Relaxed structures from a DFT study of Zr on Mo's site in free-standing monolayer 2H-MoTe2

They can include metastable forms and reference structures, such as a clean host or a free molecule. Learned potentials proposed many of the starting structures, and made any amorphous part.

A slab (Mo35Te72Zr), relaxed in HSE06:
108
Lattice="21.0747 0 0 -10.5374 18.2512 0 0 0 20" pbc="T T F"
Te -8.699 17.19 8.084
Te 3.529 2.026 8.205
Te 7.039 2.032 8.213
Te 10.538 2.029 8.211
Te 14.055 2.023 8.21
Te 0.014 2.149 8.182
Te -1.763 5.139 8.163
Te 1.769 5.106 8.224
Te 5.274 5.074 8.22
Te 8.787 5.072 8.209
Te 12.3 5.066 8.224
Te 15.813 5.068 8.21
Te -3.515 8.123 8.224
Te 0.002 8.131 8.215
Te 3.516 8.128 8.2
Te 7.025 8.111 8.219
Te 10.538 8.105 8.209
Te 14.05 8.11 8.211
Te 5.256 11.143 8.2
Te 8.78 11.146 8.219
Te 12.297 11.139 8.213
Te -5.264 11.152 8.208
Te -1.759 11.163 8.208
Te 1.75 11.157 8.218
Te -7.027 14.181 8.226
Te -3.513 14.196 8.213
Te -0.009 14.194 8.208
Te 3.497 14.184 8.215
Te 7 14.166 8.224
Te 10.548 14.181 8.204
Te -5.258 17.246 8.226
Te -1.753 17.234 8.208
Te 1.745 17.235 8.224
Te 5.206 17.209 8.163
Te 8.683 17.164 8.181
Te 17.599 2.007 8.275
Mo 3.507 0.017 10.001
Mo 7.05 0.007 10.002
Mo 10.528 0.006 10.002
Mo 5.276 3.034 10.001
Mo 12.299 3.024 10.002
Mo 15.793 3.049 10.001
Mo 1.825 3.072 10.001
Mo 8.792 3.051 10.002
Mo -1.712 3.198 10.001
Mo -3.501 6.077 10.002
Mo -0.033 6.102 10.001
Mo 3.525 6.125 10.001
Mo 7.035 6.081 10.002
Mo 10.537 6.084 10.002
Mo 14.068 6.088 10.002
Mo -1.752 9.145 10.002
Mo 1.765 9.128 10.002
Mo 5.258 9.132 10.001
Mo 8.789 9.118 10.001
Mo 12.291 9.112 10.001
Mo 15.796 9.131 10.002
Mo 6.995 12.135 10.001
Mo 14.057 12.142 10.001
Mo -3.512 12.167 10.002
Mo -0.01 12.173 10.002
Mo 3.515 12.159 10.002
Mo 10.548 12.165 10.001
Mo 8.791 15.134 10
Mo -5.263 15.206 10.001
Mo -1.755 15.209 10.002
Mo 1.742 15.196 10.002
Mo 5.236 15.229 10.001
Mo 12.276 15.205 10
Mo 6.913 18.135 10.001
Zr -10.444 18.197 9.999
Mo 3.525 18.245 10.001
Te 17.6 2.006 11.727
Te 3.529 2.026 11.797
Te 7.038 2.032 11.79
Te 10.538 2.029 11.793
Te 14.055 2.023 11.793
Te 0.015 2.148 11.819
Te -1.763 5.139 11.84
Te 1.769 5.106 11.778
Te 5.274 5.074 11.783
Te 8.787 5.072 11.794
Te 12.3 5.066 11.779
Te 15.813 5.068 11.793
Te -3.516 8.122 11.78
Te 0.002 8.13 11.788
Te 3.516 8.127 11.803
Te 7.025 8.111 11.784
Te 10.538 8.106 11.794
Te 14.049 8.111 11.793
Te 5.257 11.143 11.803
Te 8.78 11.147 11.782
Te 12.296 11.14 11.789
Te -5.265 11.153 11.795
Te -1.759 11.163 11.796
Te 1.751 11.157 11.786
Te -7.028 14.182 11.776
Te -3.514 14.196 11.79
Te -0.009 14.194 11.796
Te 3.498 14.185 11.788
Te 7.001 14.166 11.777
Te 10.547 14.182 11.796
Te -5.258 17.247 11.776
Te -1.753 17.234 11.795
Te 1.746 17.235 11.779
Te 5.206 17.209 11.839
Te 8.684 17.164 11.819
Te -8.701 17.19 11.916

A slab (Mo35Te72Zr), relaxed in HSE06:
108
Lattice="21.0747 0 0 -10.5374 18.2512 0 0 0 20" pbc="T T F"
Te 3.515 2.029 8.209
Te 7.03 2.028 8.216
Te 10.535 2.03 8.209
Te 14.047 2.025 8.209
Te -0.001 2.156 8.154
Te -1.766 5.133 8.173
Te 1.767 5.101 8.218
Te 5.271 5.073 8.215
Te 8.783 5.071 8.206
Te 12.294 5.069 8.215
Te 15.805 5.076 8.209
Te -3.513 8.124 8.213
Te 0.004 8.128 8.211
Te 3.515 8.124 8.199
Te 7.025 8.108 8.208
Te 10.536 8.113 8.216
Te 14.048 8.111 8.203
Te -5.259 11.147 8.214
Te 5.261 11.141 8.209
Te -1.75 11.157 8.202
Te 1.753 11.155 8.206
Te 8.777 11.153 8.208
Te 12.299 11.15 8.209
Te -6.975 14.156 8.172
Te -3.496 14.192 8.213
Te 0 14.192 8.207
Te 3.5 14.188 8.216
Te 6.971 14.153 8.166
Te -8.67 17.172 8.153
Te -5.235 17.232 8.219
Te -1.743 17.234 8.199
Te 1.743 17.237 8.209
Te 5.207 17.212 8.166
Te 8.665 17.17 8.178
Te 17.579 2.025 8.255
Te 10.543 14.212 8.254
Zr 0.028 0.015 10.001
Mo 3.563 0.013 10
Mo 10.533 0.001 9.998
Mo 5.266 3.041 9.999
Mo 8.786 3.049 9.998
Mo 12.293 3.033 9.998
Mo 1.794 3.078 9.999
Mo 15.79 3.053 9.998
Mo -1.748 3.176 9.999
Mo -3.509 6.093 9.998
Mo -0.021 6.102 9.998
Mo 3.523 6.119 9.998
Mo 7.034 6.084 9.998
Mo 10.534 6.082 9.998
Mo 14.054 6.092 9.998
Mo -1.753 9.142 9.997
Mo 1.766 9.134 9.997
Mo 5.267 9.12 9.997
Mo 8.772 9.13 9.997
Mo 12.303 9.125 9.998
Mo 15.798 9.121 9.998
Mo 10.539 12.148 9.998
Mo -7.016 12.166 9.998
Mo -3.496 12.162 9.998
Mo -0.001 12.167 9.997
Mo 3.507 12.158 9.997
Mo 7.01 12.167 9.996
Mo -8.659 15.149 9.999
Mo 8.656 15.12 9.997
Mo -5.264 15.182 9.999
Mo -1.744 15.214 9.998
Mo 1.746 15.21 9.997
Mo 5.268 15.209 9.996
Mo -3.475 18.242 9.998
Mo 3.506 18.239 9.997
Mo 6.885 18.189 9.998
Te 17.578 2.024 11.743
Te 10.541 14.212 11.742
Te 3.515 2.029 11.789
Te 7.03 2.028 11.781
Te 10.535 2.03 11.786
Te 14.046 2.024 11.786
Te -0.001 2.157 11.845
Te -1.766 5.134 11.824
Te 1.767 5.102 11.778
Te 5.271 5.074 11.781
Te 8.783 5.071 11.79
Te 12.294 5.069 11.78
Te 15.805 5.076 11.787
Te -3.513 8.124 11.782
Te 0.005 8.128 11.784
Te 3.516 8.124 11.795
Te 7.025 8.109 11.786
Te 10.536 8.113 11.779
Te 14.048 8.111 11.792
Te -5.259 11.147 11.782
Te 5.261 11.142 11.785
Te 12.298 11.15 11.787
Te -1.75 11.157 11.793
Te 1.754 11.155 11.788
Te 8.776 11.153 11.786
Te -6.975 14.155 11.825
Te -3.496 14.191 11.783
Te 0 14.192 11.788
Te 3.5 14.188 11.777
Te 6.971 14.153 11.827
Te -8.669 17.171 11.847
Te -5.234 17.231 11.779
Te -1.742 17.234 11.796
Te 1.743 17.237 11.785
Te 5.206 17.211 11.828
Te 8.664 17.168 11.818

A slab (Mo35Te72Zr, charge +2, net moment 2 μB), relaxed in HSE06:
108
Lattice="21.0747 0 0 -10.5374 18.2512 0 0 0 20" pbc="T T F"
Te 3.509 2.027 8.243
Te 7.033 2.027 8.213
Te 10.538 2.03 8.202
Te 14.045 2.027 8.21
Te 17.57 2.024 8.237
Te -0.003 2.177 8.174
Te -1.767 5.139 8.173
Te 1.772 5.137 8.17
Te 5.27 5.076 8.204
Te 8.781 5.071 8.214
Te 12.295 5.069 8.213
Te 15.805 5.076 8.211
Te -3.516 8.125 8.206
Te 0 8.128 8.216
Te 3.52 8.124 8.212
Te 7.029 8.109 8.208
Te 10.536 8.111 8.214
Te 14.049 8.111 8.2
Te -5.261 11.142 8.209
Te 5.26 11.142 8.212
Te 8.775 11.149 8.205
Te 12.299 11.147 8.213
Te -1.75 11.157 8.205
Te 1.754 11.155 8.206
Te 6.973 14.148 8.172
Te -6.975 14.153 8.169
Te -3.499 14.188 8.22
Te 0 14.19 8.206
Te 3.498 14.188 8.218
Te 10.534 14.195 8.244
Te -8.654 17.161 8.174
Te -5.208 17.216 8.172
Te -1.742 17.238 8.21
Te 1.743 17.235 8.208
Te 5.204 17.213 8.175
Te 8.651 17.161 8.174
Mo 10.542 0.011 10.002
Mo 8.793 3.038 10.002
Mo 12.287 3.035 10.001
Mo 15.799 3.046 10
Mo 5.285 3.059 10.001
Mo -1.781 3.181 10
Mo 1.773 3.184 9.999
Mo -3.509 6.102 10
Mo 0.006 6.088 10
Mo 3.515 6.094 10.001
Mo 7.016 6.085 10.002
Mo 10.54 6.082 10.002
Mo 14.052 6.095 10
Mo -1.763 9.139 10.001
Mo 1.759 9.137 10.002
Mo 5.28 9.12 10.003
Mo 8.775 9.132 10.003
Mo 12.304 9.117 10.001
Mo 15.8 9.117 10
Mo 10.531 12.141 10.001
Mo -7.008 12.171 10.001
Mo -3.506 12.153 10.001
Mo 0.004 12.166 10.003
Mo 3.504 12.16 10.004
Mo 7.015 12.16 10.003
Mo -8.672 15.117 10
Mo 8.666 15.121 10.001
Mo -5.271 15.211 10
Mo -1.74 15.213 10.002
Mo 1.741 15.21 10.003
Mo 5.269 15.204 10.002
Zr -10.536 18.249 9.998
Mo -6.895 18.201 10
Mo -3.506 18.236 10.001
Mo 3.499 18.243 10.001
Mo 6.892 18.203 10.001
Te 3.506 2.027 11.757
Te 7.032 2.027 11.789
Te 10.539 2.031 11.801
Te 14.045 2.028 11.791
Te 17.572 2.024 11.763
Te -0.002 2.176 11.823
Te -1.767 5.139 11.826
Te 1.771 5.136 11.829
Te 5.269 5.075 11.799
Te 8.782 5.07 11.79
Te 12.296 5.07 11.789
Te 15.806 5.076 11.789
Te -3.517 8.124 11.795
Te -0.001 8.126 11.787
Te 3.519 8.123 11.793
Te 7.03 8.109 11.798
Te 10.538 8.111 11.79
Te 14.049 8.111 11.801
Te -5.262 11.142 11.792
Te 5.261 11.142 11.794
Te 8.776 11.149 11.8
Te 12.3 11.147 11.789
Te -1.752 11.156 11.798
Te 1.753 11.155 11.8
Te 6.974 14.148 11.831
Te -6.975 14.153 11.831
Te -3.5 14.189 11.782
Te -0.001 14.19 11.799
Te 3.499 14.189 11.788
Te 10.534 14.198 11.757
Te -8.656 17.161 11.825
Te -5.209 17.216 11.83
Te -1.742 17.238 11.793
Te 1.744 17.236 11.796
Te 5.204 17.214 11.828
Te 8.652 17.161 11.825

A slab (Mo35Te72Zr, charge -1, net moment 1 μB), relaxed in r2SCAN+rVV10:
108
Lattice="21.2375 0 0 -10.6187 18.3922 0 0 0 20" pbc="T T F"
Te -8.755 17.316 8.119
Te 3.538 2.036 8.215
Te 7.083 2.042 8.208
Te 10.619 2.043 8.205
Te 14.162 2.039 8.203
Te 0.005 2.156 8.158
Te 1.78 5.144 8.205
Te 5.309 5.11 8.211
Te 8.85 5.11 8.206
Te 12.392 5.108 8.212
Te 15.935 5.109 8.203
Te -1.774 5.169 8.167
Te -3.539 8.186 8.208
Te 0.005 8.191 8.206
Te 3.543 8.187 8.198
Te 7.079 8.175 8.21
Te 10.619 8.174 8.206
Te 14.16 8.176 8.204
Te -5.299 11.237 8.2
Te -1.766 11.244 8.201
Te 1.767 11.242 8.206
Te 5.3 11.231 8.198
Te 8.848 11.241 8.211
Te 12.392 11.238 8.208
Te -7.06 14.285 8.208
Te -3.529 14.3 8.204
Te -0.001 14.301 8.201
Te 3.528 14.293 8.207
Te 7.054 14.279 8.207
Te 10.624 14.31 8.214
Te 5.256 17.344 8.169
Te 8.755 17.31 8.158
Te -5.282 17.365 8.208
Te -1.762 17.364 8.201
Te 1.761 17.365 8.209
Te 17.728 2.027 8.254
Mo 10.615 -0.001 9.999
Mo 1.801 3.119 9.999
Mo 5.313 3.063 10
Mo 8.854 3.068 10
Mo 12.391 3.055 9.999
Mo 15.918 3.071 9.998
Mo -1.748 3.199 9.999
Mo -3.532 6.139 9.998
Mo 7.082 6.131 10
Mo 10.618 6.132 10
Mo 14.17 6.135 9.998
Mo -0.016 6.151 9.999
Mo 3.546 6.163 10
Mo -5.31 9.201 9.999
Mo -1.765 9.21 9.999
Mo 1.777 9.203 10
Mo 5.303 9.2 10.001
Mo 8.851 9.195 10.001
Mo 12.39 9.191 10
Mo -7.06 12.242 10
Mo 7.054 12.24 10.001
Mo -3.53 12.257 10
Mo -0.002 12.263 10
Mo 3.538 12.252 10.001
Mo 10.623 12.26 10.001
Mo -8.82 15.3 10
Mo -5.288 15.316 10
Mo -1.76 15.322 10
Mo 1.76 15.316 10
Mo 5.284 15.331 10
Mo 8.82 15.274 10
Mo 6.976 18.307 9.999
Zr -10.577 18.369 10
Mo -7.041 18.38 10
Mo -3.513 18.387 10
Mo 3.537 18.383 9.999
Te 17.727 2.027 11.743
Te 3.536 2.036 11.785
Te 7.083 2.042 11.792
Te 10.62 2.043 11.794
Te 14.162 2.039 11.794
Te 0.005 2.157 11.84
Te 1.779 5.143 11.794
Te 5.308 5.11 11.79
Te 8.85 5.109 11.794
Te 12.393 5.107 11.786
Te 15.935 5.109 11.793
Te -1.774 5.169 11.83
Te -3.539 8.185 11.789
Te 0.004 8.19 11.793
Te 3.542 8.186 11.803
Te 7.079 8.175 11.791
Te 10.62 8.174 11.794
Te 14.16 8.175 11.794
Te -5.299 11.236 11.799
Te -1.766 11.243 11.799
Te 1.767 11.242 11.796
Te 5.3 11.231 11.804
Te 8.848 11.241 11.791
Te 12.392 11.238 11.792
Te -7.061 14.285 11.792
Te -3.529 14.299 11.796
Te -0.001 14.301 11.799
Te 3.528 14.294 11.794
Te 7.055 14.28 11.794
Te 10.624 14.312 11.786
Te 5.256 17.346 11.83
Te 8.754 17.311 11.841
Te -5.282 17.365 11.793
Te -1.761 17.365 11.799
Te 1.761 17.366 11.79
Te -8.755 17.316 11.881

A slab (Mo35Te72Zr, charge -1, net moment 1 μB), relaxed in HSE06:
108
Lattice="21.0747 0 0 -10.5374 18.2512 0 0 0 20" pbc="T T F"
Te -8.684 17.181 8.125
Te 3.511 2.019 8.222
Te 7.029 2.027 8.214
Te 10.536 2.027 8.21
Te 14.051 2.023 8.21
Te 0.003 2.147 8.167
Te -1.763 5.135 8.17
Te 1.765 5.106 8.213
Te 5.267 5.072 8.216
Te 8.782 5.071 8.21
Te 12.297 5.068 8.219
Te 15.811 5.071 8.21
Te -3.514 8.124 8.216
Te 0.003 8.129 8.211
Te 3.514 8.125 8.201
Te 7.024 8.112 8.215
Te 10.537 8.111 8.211
Te 14.05 8.113 8.21
Te 5.257 11.144 8.2
Te -5.26 11.15 8.206
Te -1.754 11.158 8.206
Te 1.752 11.156 8.21
Te 8.779 11.154 8.215
Te 12.297 11.151 8.214
Te -7.006 14.175 8.212
Te -3.503 14.19 8.21
Te -0.003 14.191 8.205
Te 3.499 14.184 8.211
Te 6.997 14.169 8.211
Te 10.544 14.201 8.221
Te -5.241 17.232 8.212
Te -1.749 17.231 8.205
Te 1.744 17.232 8.215
Te 5.209 17.21 8.17
Te 8.679 17.175 8.166
Te 17.59 2.013 8.269
Mo 10.531 0 9.998
Mo 5.272 3.04 9.998
Mo 8.787 3.045 9.998
Mo 12.295 3.03 9.998
Mo 1.791 3.097 9.999
Mo 15.79 3.051 9.999
Mo -1.736 3.189 10.001
Mo -3.506 6.093 9.999
Mo -0.019 6.107 9.998
Mo 3.519 6.119 9.998
Mo 7.028 6.083 9.998
Mo 10.535 6.085 9.998
Mo 14.061 6.089 9.998
Mo -5.271 9.131 9.998
Mo -1.752 9.141 9.998
Mo 1.762 9.133 9.997
Mo 5.26 9.13 9.997
Mo 8.783 9.124 9.997
Mo 12.294 9.119 9.998
Mo -7.006 12.148 9.998
Mo 6.996 12.144 9.997
Mo -3.505 12.162 9.998
Mo -0.004 12.17 9.997
Mo 3.509 12.158 9.997
Mo 10.541 12.166 9.998
Mo -8.75 15.177 9.999
Mo -5.249 15.198 9.998
Mo -1.747 15.205 9.998
Mo 1.744 15.198 9.997
Mo 5.24 15.214 9.998
Mo 8.749 15.151 9.998
Zr -10.497 18.227 10.001
Mo -6.981 18.241 9.999
Mo -3.485 18.245 9.998
Mo 3.507 18.241 9.998
Mo 6.907 18.16 10
Te 17.589 2.012 11.731
Te 3.511 2.02 11.776
Te 7.029 2.027 11.782
Te 10.536 2.027 11.786
Te 14.05 2.022 11.787
Te 0.004 2.15 11.833
Te -1.762 5.137 11.828
Te 1.765 5.107 11.784
Te 5.267 5.072 11.78
Te 8.781 5.071 11.785
Te 12.297 5.068 11.777
Te 15.811 5.072 11.788
Te -3.514 8.125 11.781
Te 0.003 8.13 11.784
Te 3.514 8.126 11.794
Te 7.023 8.113 11.78
Te 10.537 8.111 11.785
Te 14.05 8.113 11.786
Te 5.257 11.145 11.793
Te -5.259 11.151 11.79
Te -1.754 11.158 11.79
Te 1.752 11.156 11.784
Te 8.778 11.154 11.779
Te 12.296 11.151 11.782
Te -7.005 14.174 11.784
Te -3.502 14.19 11.786
Te -0.003 14.191 11.789
Te 3.498 14.183 11.784
Te 6.997 14.168 11.783
Te 10.543 14.201 11.775
Te -5.24 17.231 11.784
Te -1.748 17.231 11.79
Te 1.744 17.232 11.78
Te 5.208 17.209 11.828
Te 8.677 17.172 11.833
Te -8.682 17.18 11.875

A slab (Mo35Te72Zr, charge -2), relaxed in r2SCAN+rVV10:
108
Lattice="21.2375 0 0 -10.6187 18.3922 0 0 0 20" pbc="T T F"
Te -0.001 2.152 8.143
Te -8.755 17.316 8.142
Te 8.753 17.316 8.143
Te 3.523 2.035 8.231
Te 7.077 2.039 8.217
Te 10.618 2.04 8.219
Te 14.159 2.038 8.216
Te 17.713 2.034 8.23
Te -1.776 5.146 8.202
Te 1.775 5.147 8.204
Te 5.304 5.111 8.218
Te 8.846 5.109 8.22
Te 12.389 5.108 8.218
Te 15.933 5.11 8.215
Te -3.537 8.188 8.209
Te 0 8.193 8.213
Te 3.537 8.188 8.213
Te 7.075 8.178 8.221
Te 10.617 8.178 8.22
Te 14.16 8.177 8.216
Te -5.298 11.236 8.21
Te -1.765 11.244 8.213
Te 1.765 11.243 8.215
Te 5.296 11.236 8.216
Te 8.844 11.245 8.219
Te 12.39 11.245 8.216
Te -7.05 14.282 8.203
Te -3.524 14.297 8.213
Te 0 14.3 8.216
Te 3.524 14.296 8.216
Te 7.047 14.281 8.207
Te 10.617 14.326 8.235
Te -5.275 17.358 8.206
Te -1.76 17.362 8.212
Te 1.759 17.362 8.213
Te 5.274 17.356 8.208
Zr -0.001 -0.001 9.997
Mo -1.775 3.132 10
Mo 1.774 3.133 10.001
Mo 5.31 3.066 10.006
Mo 8.848 3.063 10.009
Mo 12.388 3.063 10.008
Mo 15.926 3.066 10.004
Mo 7.076 6.134 10.01
Mo 10.618 6.131 10.009
Mo 14.161 6.133 10.007
Mo -3.541 6.158 10.004
Mo -0.001 6.159 10.005
Mo 3.539 6.159 10.008
Mo -5.303 9.2 10.007
Mo -1.77 9.209 10.008
Mo 1.769 9.208 10.011
Mo 5.301 9.201 10.012
Mo 8.845 9.199 10.011
Mo 12.391 9.199 10.008
Mo -7.057 12.248 10.006
Mo 7.056 12.248 10.011
Mo -3.529 12.257 10.009
Mo -0.001 12.261 10.012
Mo 3.527 12.257 10.013
Mo 10.618 12.26 10.007
Mo -8.791 15.291 10.002
Mo -5.285 15.312 10.005
Mo -1.761 15.321 10.01
Mo 1.76 15.321 10.012
Mo 5.283 15.311 10.009
Mo 8.79 15.292 10.004
Mo -7.022 18.364 10.001
Mo -3.516 18.381 10.007
Mo -0.001 18.383 10.01
Mo 3.514 18.38 10.008
Mo 7.02 18.364 10.003
Te 3.519 2.033 11.774
Te 7.074 2.039 11.798
Te 10.618 2.041 11.8
Te 14.163 2.04 11.797
Te 17.717 2.034 11.773
Te -1.775 5.142 11.803
Te 1.773 5.141 11.804
Te 5.301 5.107 11.798
Te 8.846 5.108 11.8
Te 12.392 5.108 11.798
Te 15.935 5.109 11.795
Te -3.538 8.185 11.804
Te -0.002 8.188 11.803
Te 3.536 8.185 11.808
Te 7.076 8.176 11.802
Te 10.619 8.178 11.799
Te 14.161 8.176 11.798
Te -5.3 11.236 11.804
Te -1.768 11.241 11.807
Te 1.764 11.242 11.809
Te 5.298 11.237 11.809
Te 8.847 11.247 11.8
Te 12.391 11.247 11.797
Te -7.053 14.285 11.805
Te -3.529 14.298 11.804
Te -0.002 14.301 11.808
Te 3.526 14.299 11.808
Te 7.053 14.286 11.809
Te 10.618 14.33 11.773
Te -5.28 17.359 11.803
Te -1.763 17.364 11.807
Te 1.761 17.364 11.808
Te 5.279 17.359 11.806
Te -0.001 2.148 11.854
Te -8.759 17.319 11.857
Te 8.758 17.32 11.858

A slab (Mo35Te72Zr, charge -2), relaxed in HSE06:
108
Lattice="21.0747 0 0 -10.5374 18.2512 0 0 0 20" pbc="T T F"
Te -8.686 17.182 8.149
Te 8.686 17.183 8.148
Te 3.495 2.018 8.235
Te 7.022 2.024 8.213
Te 10.538 2.025 8.212
Te 14.053 2.024 8.213
Te 17.58 2.018 8.235
Te 0 2.137 8.15
Te -1.762 5.104 8.205
Te 1.762 5.104 8.205
Te 5.263 5.07 8.213
Te 8.78 5.069 8.211
Te 12.296 5.069 8.212
Te 15.812 5.07 8.214
Te -3.51 8.124 8.205
Te 0 8.126 8.207
Te 3.51 8.123 8.203
Te 7.022 8.114 8.211
Te 10.538 8.114 8.212
Te 14.053 8.114 8.213
Te -5.257 11.15 8.205
Te 5.257 11.149 8.203
Te -1.753 11.156 8.205
Te 1.752 11.156 8.204
Te 8.779 11.159 8.212
Te 12.297 11.159 8.213
Te -6.997 14.173 8.205
Te -3.5 14.188 8.207
Te -0.001 14.191 8.204
Te 3.499 14.188 8.205
Te 6.997 14.173 8.203
Te 10.538 14.216 8.236
Te -5.236 17.225 8.206
Te -1.747 17.23 8.204
Te 1.747 17.23 8.203
Te 5.236 17.225 8.205
Zr 0 -0.001 10.001
Mo 5.271 3.043 9.997
Mo 8.782 3.041 9.995
Mo 12.293 3.04 9.995
Mo 15.804 3.043 9.997
Mo -1.765 3.109 9.999
Mo 1.765 3.11 9.999
Mo -3.515 6.113 9.997
Mo 0 6.113 9.996
Mo 3.515 6.113 9.995
Mo 7.024 6.086 9.995
Mo 10.538 6.084 9.995
Mo 14.052 6.086 9.996
Mo -5.26 9.13 9.996
Mo -1.755 9.138 9.995
Mo 1.756 9.138 9.994
Mo 5.26 9.13 9.994
Mo 8.779 9.127 9.995
Mo 12.296 9.127 9.996
Mo -7.002 12.151 9.997
Mo -3.501 12.163 9.995
Mo 0 12.167 9.993
Mo 3.501 12.162 9.993
Mo 7.001 12.151 9.995
Mo 10.537 12.165 9.997
Mo -8.725 15.169 9.999
Mo -5.243 15.194 9.997
Mo -1.747 15.204 9.994
Mo 1.746 15.203 9.994
Mo 5.242 15.194 9.995
Mo 8.725 15.169 9.998
Mo -6.963 18.225 9.999
Mo -3.486 18.24 9.996
Mo 0 18.242 9.994
Mo 3.486 18.239 9.995
Mo 6.962 18.225 9.998
Te 3.497 2.019 11.762
Te 7.024 2.024 11.779
Te 10.537 2.024 11.777
Te 14.051 2.023 11.779
Te 17.578 2.018 11.762
Te 0.001 2.14 11.85
Te -1.762 5.106 11.79
Te 1.762 5.107 11.789
Te 5.264 5.071 11.778
Te 8.78 5.069 11.779
Te 12.295 5.069 11.779
Te 15.811 5.071 11.78
Te -3.51 8.125 11.787
Te 0.001 8.128 11.783
Te 3.51 8.125 11.785
Te 7.021 8.114 11.777
Te 10.537 8.114 11.778
Te 14.053 8.114 11.779
Te -5.256 11.149 11.786
Te 5.256 11.149 11.784
Te -1.751 11.156 11.784
Te 1.752 11.156 11.783
Te 8.777 11.158 11.778
Te 12.297 11.158 11.78
Te -6.996 14.172 11.79
Te -3.498 14.188 11.784
Te 0 14.19 11.783
Te 3.498 14.187 11.782
Te 6.995 14.172 11.788
Te 10.537 14.215 11.76
Te -5.233 17.225 11.789
Te -1.746 17.229 11.786
Te 1.746 17.229 11.785
Te 5.233 17.224 11.788
Te -8.683 17.181 11.852
Te 8.683 17.181 11.851

A slab (Mo35Te72Zr, charge +1, net moment 1 μB), relaxed in HSE06:
108
Lattice="21.0747 0 0 -10.5374 18.2512 0 0 0 20" pbc="T T F"
Te 3.507 2.025 8.247
Te 7.033 2.026 8.211
Te 10.538 2.033 8.203
Te 14.042 2.026 8.21
Te 17.568 2.026 8.246
Te 0.002 2.176 8.17
Te -1.768 5.135 8.17
Te 1.769 5.136 8.169
Te 5.271 5.078 8.211
Te 8.782 5.07 8.214
Te 12.293 5.07 8.214
Te 15.804 5.076 8.211
Te -3.52 8.123 8.211
Te 0 8.125 8.221
Te 3.52 8.124 8.21
Te 7.029 8.11 8.203
Te 10.538 8.111 8.214
Te 14.045 8.109 8.203
Te -5.263 11.141 8.211
Te 5.261 11.141 8.21
Te 8.775 11.148 8.21
Te 12.298 11.148 8.211
Te -1.753 11.155 8.204
Te 1.751 11.156 8.205
Te -6.974 14.153 8.17
Te -3.501 14.188 8.221
Te -0.001 14.19 8.205
Te 3.499 14.187 8.218
Te 6.975 14.152 8.173
Te 10.538 14.202 8.246
Te -8.652 17.165 8.17
Te -5.205 17.215 8.169
Te -1.742 17.237 8.21
Te 1.742 17.237 8.211
Te 5.206 17.215 8.173
Te 8.657 17.166 8.177
Zr 0.009 0.005 10
Mo 10.537 0.013 10
Mo 8.787 3.036 10
Mo 12.288 3.035 10
Mo 5.286 3.052 10
Mo 15.788 3.05 10
Mo -1.778 3.186 10
Mo 1.778 3.189 10
Mo -3.505 6.095 10
Mo 0.001 6.078 10
Mo 3.505 6.095 10
Mo 7.022 6.092 10
Mo 10.537 6.084 10
Mo 14.052 6.092 10
Mo -1.765 9.138 10
Mo 1.764 9.138 10
Mo 5.28 9.119 10
Mo 8.773 9.124 10
Mo 12.302 9.124 10
Mo 15.793 9.118 10
Mo 10.536 12.148 10
Mo -7.012 12.168 10
Mo -3.506 12.154 10
Mo -0.001 12.167 10
Mo 3.505 12.155 10
Mo 7.011 12.165 10
Mo -8.667 15.119 10
Mo 8.671 15.125 10
Mo -5.273 15.213 10
Mo -1.742 15.21 10
Mo 1.742 15.208 10
Mo 5.268 15.209 10
Mo -6.886 18.196 10
Mo -3.506 18.239 10
Mo 3.504 18.241 10
Mo 6.896 18.198 10
Te 3.507 2.025 11.753
Te 7.033 2.026 11.789
Te 10.538 2.033 11.797
Te 14.042 2.026 11.79
Te 17.568 2.025 11.754
Te 0.002 2.176 11.83
Te -1.768 5.135 11.83
Te 1.769 5.136 11.831
Te 5.271 5.078 11.789
Te 8.782 5.07 11.786
Te 12.293 5.07 11.785
Te 15.804 5.076 11.789
Te -3.52 8.123 11.789
Te 0 8.125 11.779
Te 3.52 8.124 11.789
Te 7.029 8.11 11.796
Te 10.537 8.111 11.785
Te 14.045 8.109 11.797
Te -5.263 11.141 11.789
Te 5.261 11.141 11.789
Te 8.775 11.148 11.79
Te 12.298 11.148 11.789
Te -1.753 11.155 11.795
Te 1.751 11.156 11.795
Te -6.974 14.153 11.83
Te -3.501 14.188 11.779
Te 0 14.19 11.795
Te 3.499 14.187 11.781
Te 6.974 14.152 11.826
Te 10.538 14.202 11.754
Te -8.652 17.165 11.83
Te -5.205 17.215 11.831
Te -1.742 17.237 11.79
Te 1.742 17.237 11.789
Te 5.206 17.215 11.826
Te 8.657 17.166 11.823
